Relaxed crystal structures

La2PdThO6 (P4/mmm), relaxed in r2SCAN:
{"group": "P4/mmm", "cell": {"a": 4.032, "c": 9.1}, "sites": [["Pd", "1a", 0, 0, 0], ["Th", "1b", 0, 0, 0.5], ["La", "2h", 0.5, 0.5, 0.2089], ["O", "2f", 0, 0.5, 0], ["O", "4i", 0, 0.5, 0.3481]]}

La2CuThO6 (P4/mmm), relaxed in r2SCAN:
{"group": "P4/mmm", "cell": {"a": 3.982, "c": 9.11}, "sites": [["Cu", "1a", 0, 0, 0], ["Th", "1b", 0, 0, 0.5], ["La", "2h", 0.5, 0.5, 0.2056], ["O", "2f", 0, 0.5, 0], ["O", "4i", 0, 0.5, 0.3471]]}

La2HgThO6 (R-3m), relaxed in r2SCAN:
{"group": "R-3m", "cell": {"a": 3.96, "c": 38.703}, "sites": [["Th", "3a", 0, 0, 0], ["Hg", "3b", 0, 0, 0.5], ["La", "6c", 0, 0, 0.2515], ["O", "6c", 0, 0, 0.313], ["O", "6c", 0, 0, 0.0635], ["O", "6c", 0, 0, 0.4493]]}

La2BeGeO6 (C2), relaxed in r2SCAN:
{"group": "C2", "cell": {"a": 16.56, "b": 4.016, "c": 4.018, "beta": 92.36}, "sites": [["Be", "2a", 0, 0, 0], ["Ge", "2b", 0, 0.5188, 0.5], ["La", "4c", 0.1734, 0.2326, 0.2349], ["O", "4c", 0.0582, 0.2452, 0.7637], ["O", "4c", 0.0604, 0.7647, 0.2436], ["O", "4c", 0.2497, 0.2347, 0.7513]]}

LiLa2O2(AsO4) (P2/c), relaxed in r2SCAN:
{"group": "P2/c", "cell": {"a": 4.122, "b": 4.139, "c": 16.416, "beta": 92.6}, "sites": [["Li", "2e", 0, 0.0203, 0.25], ["As", "2f", 0.5, 0.5415, 0.25], ["La", "4g", 0.2396, 0.2535, 0.4252], ["O", "4g", 0.732, 0.3014, 0.3136], ["O", "4g", 0.277, 0.7558, 0.3153], ["O", "4g", 0.7511, 0.2496, 0.5002]]}

La2BeSiO6 (C2), relaxed in r2SCAN:
{"group": "C2", "cell": {"a": 16.415, "b": 3.968, "c": 3.96, "beta": 91.92}, "sites": [["Be", "2a", 0, 0, 0], ["Si", "2b", 0, 0.5189, 0.5], ["La", "4c", 0.1716, 0.2371, 0.2388], ["O", "4c", 0.0553, 0.2654, 0.7493], ["O", "4c", 0.0566, 0.7553, 0.2593], ["O", "4c", 0.2501, 0.2374, 0.7508]]}

La2AgAuO6 (C2/m), relaxed in r2SCAN:
{"group": "C2/m", "cell": {"a": 6.054, "b": 5.814, "c": 8.652, "beta": 89.33}, "sites": [["Ag", "2a", 0, 0, 0], ["Au", "2b", 0, 0.5, 0], ["La", "4i", 0.2519, 0, 0.3599], ["O", "8j", 0.0084, 0.2497, 0.1596], ["O", "4h", 0, 0.25, 0.5]]}

La2AgAuO6 (P2/c), relaxed in r2SCAN:
{"group": "P2/c", "cell": {"a": 8.713, "b": 5.893, "c": 6.016, "beta": 89.59}, "sites": [["Ag", "2e", 0, 0.3379, 0.25], ["Au", "2e", 0, 0.838, 0.25], ["La", "4g", 0.363, 0.2502, 0.5011], ["O", "4g", 0.1562, 0.5866, 0.2571], ["O", "4g", 0.1563, 0.0878, 0.2523], ["O", "2f", 0.5, 0.488, 0.25], ["O", "2f", 0.5, -0.0119, 0.25]]}

La2ZnSiO6 (P-1), relaxed in PBEsol:
{"group": "P-1", "cell": {"a": 5.808, "b": 5.866, "c": 8.532, "alpha": 104.89, "beta": 94.33, "gamma": 94.01}, "sites": [["Zn", "2i", 0.1778, 0.1823, 0.0025], ["La", "2i", 0.0324, 0.3121, 0.6477], ["La", "2i", 0.4955, 0.1968, 0.356], ["Si", "2i", 0.3124, 0.7145, 0.0452], ["O", "2i", 0.1391, 0.9311, 0.1209], ["O", "2i", 0.2163, 0.5055, 0.1262], ["O", "2i", 0.2441, 0.491, 0.4832], ["O", "2i", 0.2504, 0.996, 0.5046], ["O", "2i", 0.2854, 0.6501, 0.8486], ["O", "2i", 0.43, 0.1636, 0.8681]]}

LiLa2O2(AsO4) (P-1), relaxed in r2SCAN:
{"group": "P-1", "cell": {"a": 5.814, "b": 5.828, "c": 8.507, "alpha": 100.83, "beta": 98.11, "gamma": 92.84}, "sites": [["Li", "2i", 0.1663, 0.1671, 0.0006], ["La", "2i", 0.0399, 0.296, 0.6499], ["La", "2i", 0.4759, 0.2097, 0.3514], ["As", "2i", 0.3211, 0.7082, 0.0579], ["O", "2i", 0.1452, 0.9216, 0.1284], ["O", "2i", 0.2366, 0.4775, 0.1366], ["O", "2i", 0.2473, 0.4935, 0.4927], ["O", "2i", 0.2502, 0.9952, 0.5021], ["O", "2i", 0.2747, 0.6557, 0.8544], ["O", "2i", 0.4065, 0.1705, 0.8614]]}
